Relaxed structures: Cu4Al with Zn on 6 of 16 Cu sites and Ga on 2 of 4 Al sites

The cell and atoms relaxed within their starting symmetry. The learned potential PET-MAD chose the sites of any additives.

The crystal (Al2Cu10Ga2Zn6), relaxed in r2SCAN:
{"group": "P2_1", "cell": {"a": 6.35, "b": 6.383, "c": 6.359, "beta": 91.19}, "sites": [["Al", "2a", 0.3105, 0.0766, 0.4315], ["Cu", "2a", 0.0491, 0.3757, 0.5452], ["Cu", "2a", 0.0493, 0.1862, 0.1828], ["Cu", "2a", 0.3915, 0.4483, 0.2995], ["Cu", "2a", 0.4396, 0.3176, 0.6887], ["Cu", "2a", 0.4477, 0.1239, 0.0476], ["Ga", "2a", 0.2031, 0.435, 0.9482], ["Zn", "2a", 0.13, 0.0426, 0.7934], ["Zn", "2a", 0.2083, 0.7989, 0.1338], ["Zn", "2a", 0.288, 0.6953, 0.6038]]}
